Relaxed structures: amorphous SiO2/HfO2 with an oxide layer of 75% Gd and 25% Sc

Each slab has the added oxide between SiO2 below and HfO2 above. Learned potentials melted, quenched and relaxed it. DFT then relaxed only its middle, for up to 12 steps.

A slab (Gd6Hf24O108Sc2Si24), relaxed in r2SCAN:
164
Lattice="10.5 0 0 0 10.5 0 0 0 29" pbc="T T F"
O 6.974 1.133 5.205
O 1.548 0.157 5.429
O 4.211 0.313 5.386
O 9.504 0.503 5.395
O 8.792 3.213 5.395
Si 8.408 1.641 5.794
O 10.424 8.464 5.923
O 9.564 5.928 6.043
Si 5.689 0.572 6.056
Si 2.854 0.858 6.101
Si 0.152 10.073 6.089
O 3.076 2.492 6.176
Si 8.686 4.574 6.34
O 7.142 5.053 6.322
O 6.045 9.573 6.55
Si 9.586 7.378 6.82
O 4.683 4.481 6.939
O 8.088 7.968 6.919
O 5.433 1.809 7.092
Si 4.251 2.934 7.238
O 8.391 1.663 7.428
Si 5.97 5.375 7.385
O 5.741 6.997 7.465
Si 6.633 8.383 7.463
O 2.651 0.529 7.712
O 0.215 10.229 7.724
O 0.504 2.255 7.767
O 9.149 4.119 7.834
Si 9.465 2.589 8.23
Si 1.196 0.878 8.345
O 10.138 7.206 8.354
O 3.826 2.789 8.778
O 6.43 4.784 8.821
O 6.766 9.087 8.905
O 2.209 8.023 9.223
Si 0.62 7.658 9.535
O 9.227 2.135 9.753
O 1.289 0.776 9.943
O 4.535 9.545 9.86
O 10.491 8.984 10.219
Si 3.351 8.538 10.302
Si 3.781 3.007 10.397
Si 6.265 4.425 10.356
Si 6.153 9.614 10.382
O 7.25 0.423 10.618
O 0.568 6.491 10.612
O 7.051 3.097 10.73
O 4.696 4.307 10.699
Si 8.04 1.829 10.82
O 4.131 7.191 10.844
Si 0.918 10.064 10.961
O 4.502 1.777 11.158
O 2.38 3.307 11.157
O 6.682 5.735 11.192
O 6.504 8.243 11.288
O 2.371 9.351 11.406
Si 5.596 6.911 11.519
O 9.803 4.467 11.651
Si 0.142 5.838 12.003
O 5.431 10.136 12.151
O 0.233 0.037 12.312
O 8.883 1.962 12.25
Si 5.124 1.193 12.539
Si 2.063 3.795 12.707
O 1.531 5.347 12.712
Si 9.687 3.313 12.807
O 5.374 6.749 13.114
O 9.916 6.767 13.09
O 0.743 2.868 13.166
O 6.391 1.826 13.271
Sc 5.85 8.687 13.64
O 3.897 1.206 13.667
O 3.281 3.796 13.709
Gd 8.965 10.352 13.82
Gd 1.854 10.468 13.873
O 8.848 3.967 14.003
O 7.712 8.568 13.988
Gd 7.924 6.209 14.251
O 2.704 8.605 14.406
O 0.134 9.515 14.813
Gd 4.296 5.341 14.88
O 6.364 4.799 15
Gd 0.677 7.424 15.049
O 4.998 9.889 14.973
Gd 7.208 2.818 15.139
Si 4.298 0.842 15.256
O 8.874 1.253 15.545
O 5.388 7.329 15.624
O 2.791 0.696 15.875
O 9.292 6.528 15.869
O 2.615 6.584 15.908
O 5.423 1.7 15.985
Hf 3.894 8.466 16.044
O 4.163 5.002 17.399
O 4.568 9.932 17.433
Hf 9.248 1.339 17.533
O 0.477 2.501 17.536
O 7.42 2.513 17.526
O 0.758 7.754 17.49
O 7.536 5.171 17.614
O 0.496 5.247 17.69
O 7.424 7.641 17.703
Sc 2.083 1.211 17.942
Hf 2.268 6.243 17.925
Hf 5.825 6.285 17.924
Hf 9.21 6.369 17.858
O 3.983 7.521 17.876
O 3.979 2.082 18.014
O 7.729 0.018 18.055
Hf 5.823 1.084 18.051
O 0.064 10.463 18.108
Hf 0.492 3.754 19.147
Hf 0.69 8.899 19.131
O 2.392 10.064 19.112
Hf 4.046 3.694 19.151
Hf 7.552 3.782 19.17
Hf 7.393 8.926 19.192
Hf 4.096 9.023 19.236
O 2.351 4.801 19.328
O 5.759 4.897 19.393
O 9.247 4.949 19.424
O 9.219 2.366 19.518
O 9.306 7.897 19.489
O 5.882 2.385 19.64
O 2.232 7.54 19.645
O 5.783 7.589 19.62
O 5.742 10.175 19.591
O 2.1 2.356 19.662
O 0.518 3.525 21.284
O 4.011 3.525 21.281
O 7.522 3.523 21.284
O 0.517 8.773 21.277
O 4.014 8.772 21.276
O 7.522 8.772 21.278
O 0.515 0.996 21.478
O 4.013 0.996 21.476
O 7.518 0.995 21.473
O 0.514 6.244 21.477
O 4.017 6.245 21.476
O 7.515 6.243 21.472
Hf 2.264 2.111 21.767
Hf 5.765 2.109 21.76
Hf 9.267 2.113 21.765
Hf 2.264 7.359 21.758
Hf 5.766 7.359 21.761
Hf 9.265 7.361 21.759
Hf 0.514 4.774 22.87
Hf 4.014 4.773 22.868
Hf 7.515 4.775 22.867
Hf 0.515 10.021 22.864
Hf 4.014 10.02 22.863
Hf 7.517 10.024 22.863
O 2.267 3.477 23.244
O 5.762 3.478 23.232
O 9.27 3.478 23.242
O 2.268 8.724 23.233
O 5.766 8.727 23.231
O 9.268 8.727 23.234
O 2.264 0.667 23.293
O 5.766 0.668 23.285
O 9.265 0.67 23.292
O 2.264 5.92 23.291
O 5.767 5.921 23.294
O 9.261 5.922 23.29

A slab (Gd6Hf24O108Sc2Si24), relaxed in r2SCAN:
164
Lattice="10.5 0 0 0 10.5 0 0 0 29" pbc="T T F"
O 3.003 5.303 5.144
O 2.218 7.992 5.178
O 0.328 6.162 5.377
O 0.389 10.054 5.415
O 3.007 0.001 5.707
O 3.948 2.685 5.698
Si 1.937 6.441 5.682
O 8.006 0.011 5.835
O 5.602 4.932 5.924
O 9.13 8.247 5.904
Si 1.809 9.397 5.94
Si 4.059 4.326 5.99
O 8.254 5.712 6.142
Si 9.46 9.825 6.198
Si 9.542 6.713 6.255
Si 3.913 1.186 6.417
O 5.473 0.71 6.573
Si 6.841 5.403 6.922
Si 6.946 0.243 7.079
O 2.064 6.485 7.308
O 3.537 4.511 7.471
O 1.465 8.93 7.503
O 6.519 6.773 7.745
O 9.767 10.467 7.688
O 10.076 6.903 7.782
O 3.166 1.264 7.862
O 6.835 9.361 7.949
O 7.665 1.368 8.03
O 7.048 4.171 7.977
Si 1.074 7.456 8.143
Si 9.141 1.09 8.705
Si 6.793 7.977 8.804
O 10.055 2.446 8.94
Si 3.108 4.399 9.026
O 1.535 4.008 9.1
Si 3.326 1.527 9.433
O 3.887 3.059 9.645
Si 6.96 4.211 9.579
O 1.42 7.442 9.699
O 5.454 8.29 9.685
O 7.983 7.678 9.841
Si 0.813 2.804 9.892
O 3.235 5.747 9.928
O 4.24 0.309 9.988
O 1.821 1.508 10.037
O 8.294 5.042 9.971
O 5.722 5.177 10.084
O 9.091 0.375 10.173
O 6.874 2.849 10.446
Si 4.642 9.351 10.574
Si 8.181 6.392 10.824
Si 2.636 7.011 10.785
O 3.349 8.497 11.048
O 0.497 3.216 11.418
O 9.61 6.44 11.544
O 10.417 9.007 11.596
Si 5.509 5.514 11.694
Si 9.489 10.346 11.651
O 5.444 9.721 11.939
O 6.97 6.332 11.956
Si 6.788 3.006 12.104
O 1.657 6.904 12.11
O 4.2 6.282 12.233
Si 0.138 7.523 12.203
O 5.529 4.048 12.437
O 8.099 9.957 12.417
O 10.307 0.936 12.516
O 8.078 3.729 12.646
O 6.471 1.536 12.704
Si 0.566 2.361 12.818
Si 6.63 10.44 12.874
O 2.074 2.102 13.38
O 10.184 7.388 13.711
O 10.297 3.242 13.928
Gd 9.035 5.198 13.922
Gd 3.983 9.294 13.967
O 6.099 9.85 14.279
Gd 3.492 5.781 14.627
O 4.713 7.594 14.953
O 4.651 2.375 15.184
Hf 2.68 2.118 15.305
O 3.273 0.079 15.5
O 7.728 4.242 15.518
O 1.624 6.698 15.47
O 8.225 6.794 15.461
Sc 6.639 8.173 15.684
Gd 10.109 8.167 15.73
O 8.291 9.414 15.742
O 7.807 1.674 15.789
Sc 9.595 2.608 15.754
O 2.282 4.095 15.817
O 0.788 1.351 15.858
O 4.951 4.919 16.042
Hf 6.237 3.053 16.09
O 10.008 4.611 16.183
Hf 1.213 5.428 16.969
Hf 8.252 5.517 17.129
Hf 7.971 0.147 17.228
O 6.193 9.489 17.192
O 10.034 6.785 17.452
O 6.513 6.919 17.533
O 10.029 9.768 17.527
O 2.734 1.86 17.562
Gd 4.324 0.185 17.65
Hf 0.932 0.669 17.745
O 6.135 1.652 17.669
O 9.64 1.837 17.747
O 3.012 6.436 17.784
O 6.599 4.23 17.888
Hf 4.905 5.645 17.903
O 2.152 9.587 18.262
O 1.228 4.08 18.669
O 8.987 4.642 18.76
O 4.376 4.085 19.06
O 7.879 9.664 19.065
Hf 2.919 7.949 19.239
Gd 9.731 8.208 19.194
Hf 6.397 8.323 19.193
O 4.566 9.216 19.231
Hf 6.155 2.807 19.312
Hf 2.763 2.934 19.285
Hf 9.807 3.055 19.326
O 1.043 1.639 19.68
O 4.711 6.812 19.702
O 4.489 1.655 19.757
O 8.002 2.088 19.791
O 7.942 7.06 19.775
O 1.155 7.153 19.794
O 2.797 2.939 21.404
O 6.294 2.94 21.4
O 9.795 2.942 21.401
O 2.797 8.187 21.387
O 6.301 8.191 21.386
O 9.804 8.188 21.384
O 2.799 0.412 21.591
O 6.297 0.414 21.595
O 9.8 0.414 21.588
O 2.8 5.658 21.587
O 6.299 5.661 21.579
O 9.799 5.66 21.584
Hf 1.049 1.528 21.883
Hf 4.548 1.529 21.887
Hf 8.049 1.529 21.884
Hf 1.05 6.775 21.867
Hf 4.549 6.777 21.866
Hf 8.049 6.778 21.865
Hf 2.799 4.193 22.985
Hf 6.298 4.196 22.98
Hf 9.797 4.194 22.983
Hf 2.798 9.436 22.975
Hf 6.299 9.438 22.976
Hf 9.801 9.437 22.972
O 1.048 8.139 23.343
O 4.552 8.144 23.338
O 8.051 8.145 23.338
O 1.049 0.081 23.404
O 4.545 0.085 23.41
O 8.052 0.086 23.405
O 1.044 2.895 23.357
O 4.55 2.898 23.36
O 8.046 2.9 23.356
O 1.049 5.337 23.401
O 4.55 5.342 23.401
O 8.046 5.343 23.399

A slab (Gd6Hf24O108Sc2Si24), relaxed in r2SCAN:
164
Lattice="10.5 0 0 0 10.5 0 0 0 29" pbc="T T F"
O 2.867 2.865 5.339
O 5.545 3.432 5.306
O 0.218 3.483 5.301
O 0.972 0.906 5.438
O 7.656 1.917 5.375
O 0.403 8.743 5.495
O 8.999 10.304 5.494
O 10.279 6.094 5.612
O 8.203 4.44 5.71
Si 1.363 2.436 5.828
Si 7.058 3.302 5.923
O 2.228 7.192 6.024
Si 0.024 10.211 6.016
Si 9.795 4.607 6.062
Si 7.805 0.562 6.239
Si 4.264 2.882 6.185
Si 0.621 7.326 6.235
O 6.435 10.212 6.235
O 4.045 9.175 6.485
O 4.459 1.349 6.714
Si 3.308 7.849 7.033
Si 5.028 10.358 7.018
O 4.31 6.599 7.323
O 1.403 2.57 7.449
O 4.238 3.925 7.443
O 6.815 3.069 7.494
O 10.083 4.404 7.673
O 0.079 10.281 7.653
O 8.265 0.832 7.785
O 0.199 7.421 7.819
O 2.075 5.135 7.854
O 6.962 5.813 7.946
Si 3.682 5.298 8.076
Si 1.043 3.939 8.249
Si 6.916 4.387 8.443
O 2.537 8.238 8.422
O 5.268 10.115 8.597
Si 9.358 0.05 8.706
Si 1.173 7.689 9.136
O 8.667 9.264 9.361
O 4.165 5.409 9.636
O 9.886 1.124 9.758
O 0.988 3.625 9.827
O 7.054 3.931 9.928
O 1.968 6.541 9.977
Si 5.086 9.486 10.14
O 4.365 8.011 10.308
O 0.444 8.4 10.447
Si 3.518 6.638 10.507
O 2.918 2.148 10.889
Si 8.148 9.194 10.887
O 6.551 9.268 10.854
O 4.287 0.003 11.108
O 5.628 2.193 11.208
Si 1.531 2.91 11.173
Si 9.493 1.339 11.306
Si 6.909 3.157 11.325
O 8.308 2.38 11.536
O 8.676 7.825 11.64
Si 4.215 1.535 11.702
O 8.861 10.393 11.759
O 0.4 1.938 11.884
Si 10.365 7.786 11.91
O 0.433 6.26 12.045
O 3.267 6.257 12.073
O 1.834 4.033 12.304
O 6.781 4.267 12.46
Si 1.825 5.631 12.638
O 4.013 1.773 13.27
O 10.479 8.461 13.344
Si 7.245 4.284 14.041
Gd 7.74 7.601 14.067
O 8.343 5.474 14.172
O 1.921 5.849 14.202
O 7.726 2.821 14.529
Gd 2.103 2.226 14.645
O 5.684 7.734 14.58
O 0.528 0.809 14.712
O 5.871 4.524 14.849
O 0.218 3.54 14.904
Gd 4.128 5.936 15.102
Sc 9.485 2.001 15.238
O 8.694 0.087 15.429
Gd 10.496 5.577 15.422
Gd 5.271 2.296 15.482
Gd 0.048 9.371 15.48
Sc 4.679 9.278 15.622
O 6.07 0.265 15.72
O 3.368 0.532 15.709
O 3.358 3.791 15.692
O 9.033 7.508 15.757
O 3.17 7.806 15.763
Hf 7.573 0.159 17.063
O 6.691 8.797 17.216
O 1.676 2.204 17.305
O 6.825 2.293 17.296
O 9.388 2.352 17.306
O 1.586 5.738 17.252
O 1.473 9.281 17.327
O 4.142 5.783 17.424
O 9.444 5.486 17.457
O 6.948 5.618 17.482
O 4.22 2.222 17.577
O 4.1 9.247 17.628
O 9.212 9.265 17.616
Hf 2.864 0.52 17.732
Hf 2.853 3.938 17.71
Hf 8.129 7.356 17.736
Hf 2.788 7.515 17.738
Hf 8.037 3.9 17.92
O 6.594 0.319 18.946
Hf 0.18 2.148 18.934
Hf 5.555 2.092 19.049
Hf 0.281 5.697 19.002
Hf 5.489 5.677 18.996
Hf 0.147 9.328 19.017
O 1.324 3.947 19.111
O 1.303 7.48 19.138
Hf 5.529 9.08 19.053
O 1.382 0.486 19.163
O 6.597 3.886 19.312
O 6.644 7.389 19.269
O 4.068 4.018 19.402
O 9.318 7.343 19.394
O 4.084 7.418 19.424
O 4.101 0.491 19.467
O 9.419 0.531 19.493
O 9.311 3.888 19.474
O 5.246 2.192 21.1
O 10.497 2.193 21.102
O 5.249 5.694 21.103
O 10.499 5.693 21.103
O 5.248 9.192 21.103
O 10.498 9.192 21.102
O 2.719 2.191 21.297
O 7.97 2.19 21.296
O 2.719 5.689 21.297
O 7.97 5.689 21.298
O 2.72 9.188 21.298
O 7.969 9.19 21.298
Hf 3.833 0.44 21.585
Hf 9.083 0.44 21.585
Hf 3.833 3.939 21.585
Hf 9.085 3.939 21.586
Hf 3.834 7.439 21.587
Hf 9.084 7.441 21.586
Hf 1.248 2.188 22.686
Hf 6.497 2.188 22.686
Hf 1.248 5.688 22.688
Hf 6.498 5.688 22.687
Hf 1.248 9.187 22.687
Hf 6.498 9.188 22.686
O 2.393 0.438 23.108
O 5.201 0.443 23.058
O 7.643 0.438 23.108
O 10.452 0.442 23.059
O 2.394 3.938 23.111
O 5.202 3.942 23.058
O 7.644 3.938 23.11
O 10.451 3.942 23.06
O 2.392 7.436 23.11
O 5.201 7.442 23.061
O 7.642 7.437 23.11
O 10.451 7.443 23.062

A slab (Gd6Hf24O108Sc2Si24), relaxed in r2SCAN:
164
Lattice="10.5 0 0 0 10.5 0 0 0 29" pbc="T T F"
O 1.528 5.65 5.211
O 10.086 7.745 5.311
O 2.357 2.89 5.413
O 7.409 8.107 5.399
O 4.692 8.739 5.352
O 2.846 0.21 5.46
O 0.362 1.265 5.486
O 3.949 4.829 5.836
O 2.122 8.178 5.831
Si 0.961 7.053 5.893
O 8.904 10.155 5.88
Si 1.901 1.433 5.974
Si 2.369 4.428 5.966
Si 8.849 8.543 6.032
O 8.444 2.309 6.112
O 6.804 4.389 6.125
Si 3.306 9.261 6.059
Si 5.981 8.136 6.162
Si 9.491 1.085 6.332
Si 5.364 5.053 6.606
O 5.612 6.641 6.646
Si 8.04 3.655 6.935
O 9.398 4.539 7.187
O 1.598 4.3 7.422
O 0.579 6.617 7.41
O 6.166 9.104 7.47
O 1.927 1.31 7.607
O 8.875 8.168 7.606
O 3.611 9.394 7.658
O 9.86 1.13 7.919
Si 0.256 5.11 7.925
O 5.057 4.369 8.037
O 7.438 3.297 8.412
Si 4.966 9.235 8.549
Si 0.757 1.27 8.724
O 7.29 5.913 8.664
Si 8.073 7.358 8.899
Si 6.439 4.487 9.011
O 0.195 5.242 9.512
O 1.153 10.387 9.491
O 6.832 8.226 9.692
O 0.676 2.434 9.818
O 1.197 7.756 9.758
O 4.851 10.145 9.799
O 9.174 7.22 10.044
Si 0.175 6.626 10.393
O 5.957 4.37 10.514
Si 1.364 9.172 10.515
O 2.877 9.114 11.156
Si 6.971 8.459 11.372
Si 4.297 9.843 11.36
Si 0.413 2.36 11.466
O 8.087 9.605 11.546
O 9.794 1.159 11.617
O 3.933 5.798 11.69
O 0.266 9.265 11.69
Si 4.985 4.611 11.84
O 0.578 6.455 11.905
O 5.494 8.909 11.89
O 4.232 0.71 12.116
O 1.863 1.893 12.096
O 10.359 3.675 12.122
O 7.262 7.059 12.07
Si 9.502 10.174 12.149
O 4.21 3.235 12.172
Si 3.364 1.964 12.72
Sc 2.384 6.375 12.858
O 6.055 4.917 13.042
Si 7.078 6.121 13.406
O 9.354 10.086 13.745
O 8.514 5.638 13.923
Sc 10.187 4.439 13.984
O 1.519 5.189 14.181
O 3.401 1.869 14.308
O 3.004 7.452 14.398
O 6.554 7.029 14.655
O 1.395 10.299 14.745
O 10.05 2.69 14.969
Si 10.427 9.734 14.957
O 10.229 8.15 15.295
Gd 1.409 1.84 15.752
Gd 4.688 7.368 15.843
Gd 1.413 6.663 15.879
Gd 4.865 2.264 16.039
Gd 8.481 6.914 15.972
Gd 8.282 1.907 16.11
O 9.827 0.08 16.231
O 6.609 3.573 16.176
O 10.029 5.366 16.157
O 6.484 0.524 16.263
O 2.975 3.266 16.38
O 3.324 6.049 16.839
O 5.743 6.322 17.605
O 4.699 8.85 17.583
O 8.207 8.656 17.692
O 0.988 3.294 17.845
O 1.345 8.632 17.847
O 1.379 0.665 17.89
O 4.48 0.918 17.923
O 8.463 3.325 17.874
Hf 2.826 4.428 17.979
Hf 6.628 4.508 18.029
O 8.295 5.91 17.995
O 8.33 0.693 18.114
O 4.773 3.688 18.115
O 1.184 5.858 18.08
Hf 6.521 10.03 18.052
Hf 10.034 9.847 18.192
Hf 10.009 4.656 18.255
Hf 3.015 9.87 18.355
Hf 4.876 7.116 19.345
Hf 1.207 1.998 19.486
Hf 4.739 2.134 19.535
Hf 1.346 7.246 19.49
Hf 8.175 7.287 19.48
O 9.988 8.316 19.542
O 6.455 8.414 19.536
Hf 8.319 2.069 19.567
O 2.903 3.077 19.63
O 6.6 3.124 19.615
O 3.133 8.347 19.646
O 6.399 0.607 19.816
O 10.018 3.139 19.842
O 3.152 5.835 19.797
O 10.108 0.532 19.883
O 6.508 5.832 19.94
O 9.987 5.84 19.947
O 2.988 0.553 19.975
O 1.271 1.712 21.567
O 4.772 1.71 21.569
O 8.274 1.713 21.568
O 1.274 6.96 21.566
O 4.773 6.961 21.564
O 8.272 6.963 21.566
O 1.276 4.434 21.763
O 4.774 4.434 21.764
O 8.274 4.436 21.762
O 1.279 9.685 21.764
O 4.775 9.684 21.764
O 8.274 9.686 21.763
Hf 6.525 5.549 22.05
Hf 10.025 5.549 22.049
Hf 3.027 0.299 22.054
Hf 6.525 0.299 22.053
Hf 10.026 0.299 22.051
Hf 3.025 5.549 22.051
Hf 1.275 2.962 23.152
Hf 4.775 2.964 23.153
Hf 8.275 2.964 23.151
Hf 1.276 8.212 23.151
Hf 4.774 8.211 23.151
Hf 8.274 8.213 23.151
O 3.023 1.671 23.523
O 6.524 1.671 23.523
O 10.025 1.667 23.524
O 3.027 6.92 23.52
O 6.523 6.92 23.521
O 10.024 6.917 23.521
O 3.025 4.112 23.581
O 6.525 4.111 23.578
O 10.025 4.108 23.574
O 3.025 9.361 23.582
O 6.524 9.36 23.579
O 10.025 9.357 23.574

A slab (Gd6Hf24O108Sc2Si24), relaxed in r2SCAN:
164
Lattice="10.5 0 0 0 10.5 0 0 0 29" pbc="T T F"
O 2.196 9.582 5.243
O 3.457 1.497 5.382
O 4.907 9.695 5.402
O 2.229 6.995 5.528
O 3.56 4.339 5.625
O 10.252 8.343 5.758
Si 3.481 10.419 5.813
Si 1.383 8.343 5.962
O 7.583 8.795 6.013
Si 3.714 2.834 6.312
Si 2.72 5.62 6.292
O 10.402 2.577 6.523
Si 6.082 9.27 6.478
O 9.355 0.16 6.598
O 1.267 4.969 6.613
Si 9.071 9.065 6.669
O 5.261 2.635 6.832
O 6.335 0.138 7.293
Si 0.986 3.529 7.287
O 5.471 8.047 7.342
Si 9.438 1.567 7.379
O 2.467 2.821 7.409
O 7.912 2.169 7.532
O 3.667 6.087 7.538
O 3.37 10.364 7.454
Si 6.341 1.71 7.649
O 1.453 8.596 7.568
O 9.073 8.654 8.258
Si 4.519 7.212 8.351
Si 2.511 9.425 8.472
O 0.241 3.894 8.66
O 10.253 1.353 8.773
O 9.43 6.233 8.998
O 3.45 8.221 9.062
O 6.117 2.129 9.24
O 8 4.074 9.292
Si 9.514 4.64 9.42
O 5.458 6.575 9.434
Si 9.411 7.743 9.597
O 1.683 10.239 9.613
Si 0.782 1.06 9.966
O 1.807 2.26 10.085
Si 6.982 3.138 10.177
O 3.408 4.252 10.193
O 0.366 7.838 10.429
O 8.347 8.039 10.783
O 9.914 4.036 10.937
Gd 4.163 6.035 10.98
Si 2.727 3.133 11.053
O 6.068 4.081 11.13
O 7.93 2.304 11.239
O 10.295 1.245 11.269
Si 9.457 2.582 11.649
O 3.673 2.049 11.82
Si 0.909 7.371 11.898
O 7.516 5.985 12.147
O 2.441 6.923 12.096
Si 7.694 7.601 12.23
O 1.857 3.897 12.259
O 6.19 8.262 12.28
O 0.041 6.033 12.42
O 1.828 0.271 12.638
Si 6.426 4.839 12.561
O 4.382 10.079 12.593
Si 3.357 0.821 12.821
Si 0.469 4.472 12.865
O 5.015 5.579 12.92
O 9.9 3.184 13.136
O 0.618 8.449 13.083
Si 5.383 9.074 13.416
O 8.457 8.009 13.582
O 6.992 3.89 13.688
Si 0.934 9.96 13.765
O 10.007 0.062 14.154
O 3.518 1.325 14.338
O 0.755 4.806 14.45
Gd 3.248 6.259 14.381
O 4.423 8.126 14.376
O 6.187 9.927 14.538
Gd 10.052 6.92 14.819
O 1.883 9.673 15.031
O 4.33 4.603 15.327
Gd 8.266 10.15 15.339
Sc 3.425 2.903 15.635
Sc 10.178 3.344 15.637
Gd 3.848 9.997 15.707
Gd 6.581 3.951 15.768
O 1.642 6.961 15.855
O 8.585 2.128 16.007
O 8.723 5.42 15.979
O 5.201 2.068 16.141
O 1.429 2.436 16.066
O 9.111 8.285 16.375
O 6.512 5.652 17.519
Hf 8.378 6.787 17.536
O 7.02 0.465 17.632
O 3.283 0.603 17.636
O 3.552 8.426 17.621
O 3.461 5.84 17.738
O 10.303 0.63 17.763
O 3.378 3.067 17.815
O 10.25 3.319 17.782
Hf 1.786 6.971 17.826
O 6.725 8.179 17.783
O 6.849 3.048 17.921
O 10.371 6.3 17.922
Hf 1.525 1.858 18.044
Hf 5.155 1.79 18.099
Hf 8.59 1.845 18.088
Hf 5.081 7.009 18.212
Hf 6.94 9.631 19.203
Hf 3.307 9.726 19.224
Hf 3.341 4.449 19.295
Hf 6.801 4.468 19.335
Hf 10.301 4.677 19.292
O 8.448 5.623 19.304
Hf 10.284 9.796 19.324
O 5.123 0.228 19.383
O 1.653 5.578 19.435
O 1.496 8.373 19.39
O 1.601 0.366 19.526
O 8.717 8.377 19.543
O 8.579 0.398 19.606
O 1.563 3.089 19.699
O 5.092 5.6 19.663
O 5.071 3.056 19.751
O 8.603 3.129 19.761
O 5.034 8.288 19.769
O 3.333 4.231 21.377
O 6.835 4.232 21.376
O 10.334 4.232 21.376
O 3.33 9.479 21.358
O 6.833 9.48 21.36
O 10.334 9.48 21.358
O 3.338 1.706 21.566
O 6.837 1.708 21.568
O 10.335 1.709 21.567
O 3.335 6.954 21.561
O 6.835 6.953 21.56
O 10.334 6.954 21.559
Hf 1.585 8.071 21.843
Hf 5.085 8.071 21.842
Hf 8.585 8.069 21.843
Hf 1.587 2.823 21.862
Hf 5.086 2.823 21.863
Hf 8.586 2.824 21.862
Hf 3.336 0.232 22.945
Hf 6.837 0.234 22.947
Hf 10.336 0.234 22.946
Hf 3.334 5.491 22.956
Hf 6.834 5.49 22.957
Hf 10.335 5.49 22.956
O 1.583 4.198 23.331
O 5.085 4.199 23.331
O 8.584 4.198 23.332
O 1.586 9.445 23.311
O 5.084 9.445 23.309
O 8.588 9.443 23.311
O 1.586 1.384 23.382
O 5.088 1.383 23.385
O 8.586 1.383 23.384
O 1.584 6.64 23.376
O 5.085 6.641 23.378
O 8.584 6.64 23.378

A slab (Gd6Hf24O108Sc2Si24), relaxed in r2SCAN:
164
Lattice="10.5 0 0 0 10.5 0 0 0 29" pbc="T T F"
O 2.8 1.732 5.13
O 3.78 4.45 5.223
O 2.109 9.531 5.362
O 5.702 6.305 5.478
O 2.849 6.98 5.555
Si 3.501 2.99 5.912
Si 4.111 5.93 5.874
O 8.087 7.658 5.948
Si 2.239 0.499 6.061
Si 1.842 8.138 6.204
O 0.204 7.961 6.261
O 4.866 2.257 6.402
O 8.111 5.045 6.351
Si 7.133 6.383 6.35
O 0.777 1.049 6.487
O 9.102 10.183 6.466
Si 9.228 8.556 6.718
O 8.94 2.442 6.775
Si 9.775 1.052 7.075
O 2.535 3.349 7.177
O 3.264 0.193 7.342
Si 8.142 3.76 7.376
O 4.159 5.885 7.498
O 6.579 3.515 7.654
O 2.259 8.384 7.773
Si 5.511 2.351 7.877
O 6.653 6.576 7.893
O 4.837 8.443 7.906
Si 3.508 9.333 8.236
Si 5.133 6.892 8.341
O 8.918 8.432 8.308
O 6.283 1.079 8.522
O 9.939 0.973 8.695
Si 2.794 3.078 8.746
O 4.367 2.756 8.945
O 8.663 4.085 8.887
O 1.964 1.704 9.115
O 3.269 9.767 9.729
Si 0.588 1.247 9.812
O 2.035 4.144 9.754
Si 8.448 8.32 9.814
O 5.201 6.542 9.918
O 8.299 6.721 9.948
O 7.263 9.434 9.892
Si 6.627 0.442 10.002
Si 8.625 5.155 10.121
O 0.736 10.44 10.739
O 10.108 4.992 10.781
O 0.242 2.456 10.872
O 5.349 0.02 10.95
O 7.345 1.48 10.977
Si 0.899 3.995 10.957
O 7.252 4.798 10.954
O 9.368 8.693 11.071
Si 3.839 10.019 11.202
Si 5.958 5.957 11.28
Si 0.091 9.402 11.825
O 3.763 8.578 11.916
O 3.047 0.671 12.057
O 5.046 4.878 12.052
O 1.177 8.259 12.218
Sc 6.581 3.06 12.271
O 6.333 7.075 12.362
O 1.464 4.046 12.454
O 4.848 2.464 12.886
Si 2.618 8.232 13.005
O 10.068 10.247 13.097
Gd 6.92 10.255 13.077
Si 3.978 1.212 13.385
Gd 0.771 1.84 13.382
O 7.314 1.756 13.69
O 2.895 6.785 13.728
O 4.947 10.482 13.716
O 7.17 4.487 13.836
O 9.72 3.402 14.077
Gd 5.163 5.864 14.066
O 9.573 5.985 14.161
O 2.616 9.271 14.221
Gd 1.156 5.348 14.334
O 2.812 1.76 14.388
Si 8.699 4.674 14.399
O 7.418 9.152 14.997
O 0.165 1.155 15.347
Gd 6.539 2.769 15.548
O 5.048 7.738 15.527
Gd 9.692 9.709 15.466
O 4.611 4.134 15.552
O 1.329 3.555 15.741
Hf 2.631 8.11 15.87
O 0.737 8.368 15.865
O 8.459 4.295 16.008
Si 6.531 8.231 16.036
O 4.931 1.389 16.13
Hf 3.226 2.772 16.296
Hf 9.991 2.761 16.253
O 2.118 6.197 16.26
O 7.4 6.864 16.305
O 8.214 1.541 16.508
O 6.386 9.149 17.453
O 3.256 9.153 17.5
O 6.536 4.093 17.732
O 9.596 9.781 17.747
Hf 4.607 0.297 17.754
O 3.015 4.152 17.764
Hf 7.965 5.659 17.813
O 3.135 1.494 17.872
O 10.031 4.833 17.867
O 10.195 2.053 18.118
Sc 4.686 5.189 18.206
Hf 1.589 5.517 18.152
Hf 8.341 0.76 18.335
O 6.218 1.266 18.628
O 6.167 6.558 18.676
O 0.978 7.376 18.797
O 3.306 6.553 18.868
O 8.52 7.304 18.936
Hf 10.022 8.62 19.323
Hf 6.61 8.31 19.374
Hf 2.811 8.415 19.386
Hf 6.55 3.086 19.506
Hf 9.924 3.488 19.479
O 4.742 9.377 19.696
O 8.353 2.078 19.79
O 8.157 4.557 19.783
O 4.953 4.25 19.899
O 1.118 4.494 19.891
O 1.25 9.632 19.912
O 8.141 9.713 19.856
O 2.986 3.208 21.527
O 6.486 3.207 21.529
O 9.986 3.209 21.531
O 2.987 8.456 21.528
O 6.486 8.457 21.529
O 9.985 8.458 21.527
O 2.986 0.484 21.724
O 6.487 0.485 21.726
O 9.986 0.485 21.725
O 2.986 5.735 21.726
O 6.488 5.734 21.725
O 9.987 5.736 21.722
Hf 1.236 4.622 22.013
Hf 4.736 4.622 22.013
Hf 8.237 4.621 22.013
Hf 1.235 9.872 22.01
Hf 4.736 9.871 22.012
Hf 8.235 9.873 22.012
Hf 2.986 1.958 23.111
Hf 6.486 1.959 23.113
Hf 9.987 1.958 23.113
Hf 2.987 7.208 23.113
Hf 6.488 7.207 23.112
Hf 9.987 7.207 23.111
O 1.235 0.811 23.536
O 4.736 0.812 23.537
O 8.237 0.813 23.538
O 1.239 3.252 23.485
O 4.732 3.252 23.486
O 8.233 3.254 23.487
O 1.235 6.061 23.538
O 4.737 6.062 23.537
O 8.239 6.061 23.538
O 1.234 8.502 23.483
O 4.736 8.502 23.486
O 8.235 8.502 23.485
